Relaxed structures from a DFT study of S on Si's site in SiC (P63mc); 4H polytype, on the Si site with 4 C at 1.88 to 1.89 Å

They can include metastable forms, forms that only their symmetry keeps from distorting, and reference structures, such as a clean host or a free molecule. Many lattices were held, and may come from another functional. Learned potentials proposed many of the starting structures, and made any amorphous part.

A supercell with the defect (80 C, 1 S and 79 Si atoms, charge +2), relaxed in r2SCAN:
160
Lattice="-6.1558 10.6622 0 7.6948 -2.6655 -10.0772 -12.3116 -5.3311 0" pbc="T T T"
Si 1.541 -2.665 -10.075
Si -9.233 -0.001 -10.074
Si -6.156 -0.002 -10.075
Si 3.081 -0.002 -10.075
Si 4.617 2.664 -10.075
C -6.149 -5.331 -8.177
C -3.078 -5.331 -8.203
C -7.694 -2.665 -8.187
C -4.613 -2.669 -8.177
C -1.543 -2.671 -8.178
C 1.538 -2.666 -8.188
C 4.617 -2.665 -8.189
C -9.234 0.001 -8.186
C -6.154 0.001 -8.184
C -3.075 0.002 -8.194
C -0.003 -0.001 -8.192
C 3.081 0 -8.187
C -10.77 2.671 -8.178
C -7.697 2.671 -8.177
C -4.615 2.668 -8.194
C -1.539 2.667 -8.195
C 1.536 2.666 -8.193
C -6.162 5.331 -8.178
C -3.081 5.329 -8.192
C -0.001 5.332 -8.192
Si -4.606 -6.213 -7.596
Si -6.162 -3.551 -7.559
Si -3.079 -3.567 -7.595
Si 0.005 -3.551 -7.559
Si -7.695 -0.888 -7.558
Si -4.613 -0.885 -7.562
Si -1.541 -0.887 -7.563
Si 1.54 -0.888 -7.561
Si 4.617 -0.891 -7.561
Si -9.234 1.771 -7.559
Si -6.152 1.779 -7.562
Si -3.077 1.779 -7.561
Si -0.002 1.777 -7.561
Si 3.075 1.777 -7.56
Si -7.707 4.449 -7.596
Si -4.618 4.44 -7.562
Si -1.541 4.443 -7.561
Si 1.537 4.441 -7.56
Si -3.078 7.108 -7.561
Si -0.003 7.109 -7.563
C -7.671 -6.221 -5.664
C -9.236 -3.553 -5.664
C -6.16 -3.55 -5.661
C -10.778 -0.891 -5.664
C -7.695 -0.887 -5.662
C -4.607 -0.9 -5.665
C -1.552 -0.908 -5.666
C 1.545 -0.888 -5.665
C -12.302 1.797 -5.665
C -9.234 1.772 -5.661
C -6.163 1.794 -5.665
C -3.082 1.777 -5.666
C -0.008 1.771 -5.666
C -4.641 4.441 -5.665
C -1.546 4.448 -5.666
C -6.15 7.112 -5.661
C -3.075 7.11 -5.664
C -3.078 -3.635 -5.636
C -10.702 4.484 -5.636
C -7.766 4.484 -5.636
Si -9.229 -5.326 -5.038
Si -6.175 -5.301 -5.018
Si -7.708 -2.66 -5.036
Si -4.653 -2.66 -5.019
Si -1.502 -2.663 -5.018
Si -9.238 -0.014 -5.036
Si -6.16 -0.001 -5.036
Si -3.076 0.003 -5.034
Si 0.002 -0.004 -5.039
Si -10.757 2.634 -5.018
Si -7.71 2.632 -5.018
Si -13.849 2.666 -5.034
Si -4.615 2.666 -5.033
Si -1.541 2.667 -5.039
Si 1.533 2.661 -5.039
S -9.234 5.331 -5.036
Si -3.082 5.335 -5.036
Si 0 5.333 -5.038
Si -6.136 5.361 -5.017
Si -4.602 8.005 -5.034
C -9.232 -5.332 -3.15
C -10.775 -2.667 -3.15
C -12.313 0.001 -3.151
C -6.154 0 -3.15
C -0.001 -0.002 -3.151
C -1.54 2.665 -3.151
C -9.234 5.331 -3.235
C -7.696 -2.666 -3.149
C -4.617 -2.662 -3.149
C -9.235 -0.002 -3.149
C -3.077 0 -3.149
C -13.85 2.665 -3.148
C -10.775 2.663 -3.148
C -7.692 2.662 -3.148
C -4.616 2.665 -3.149
C -12.314 5.33 -3.148
C -6.153 5.329 -3.148
C -3.079 5.33 -3.149
C -7.694 7.999 -3.148
C -4.615 7.997 -3.147
Si -10.773 -4.444 -2.522
Si -7.705 -4.439 -2.513
Si -12.314 -1.779 -2.522
Si -9.237 -1.78 -2.519
Si -6.165 -1.772 -2.513
Si -3.077 -1.768 -2.513
Si -13.85 0.886 -2.515
Si -10.775 0.875 -2.514
Si -7.695 0.876 -2.512
Si -4.615 0.889 -2.515
Si -1.537 0.891 -2.517
Si -12.319 3.549 -2.513
Si -9.233 3.513 -2.525
Si -6.146 3.548 -2.512
Si -15.387 3.555 -2.514
Si -3.074 3.553 -2.515
Si -10.806 6.239 -2.525
Si -7.659 6.239 -2.524
Si -4.605 6.223 -2.511
Si -6.145 8.893 -2.512
C -10.771 -4.445 -0.625
C -12.311 -1.776 -0.625
C -9.232 -1.777 -0.624
C -6.157 -1.779 -0.621
C -13.849 0.887 -0.619
C -10.771 0.889 -0.621
C -7.696 0.887 -0.621
C -4.617 0.888 -0.623
C -1.537 0.889 -0.621
C -15.388 3.555 -0.618
C -12.312 3.553 -0.625
C -9.232 3.564 -0.644
C -6.153 3.552 -0.625
C -3.075 3.553 -0.619
C -13.849 6.22 -0.621
C -10.763 6.214 -0.644
C -7.703 6.215 -0.643
C -4.617 6.219 -0.621
C -9.234 8.886 -0.626
C -6.156 8.885 -0.619
Si -10.774 -2.667 -0.026
Si -7.696 -2.666 -0.001
Si -12.311 -0.001 -0.002
Si -9.235 -0.002 -0.001
Si -3.078 0.002 0
Si 0 0.002 -0.002
Si -10.775 2.667 -0.005
Si -7.691 2.665 -0.003
Si -1.537 2.665 -0.003
Si -15.389 5.331 -0.002
Si -12.311 5.328 -0.005
Si -9.233 5.331 -0.002
Si -6.154 5.328 -0.003
Si -10.771 7.998 -0.004
Si -7.698 8 -0.003
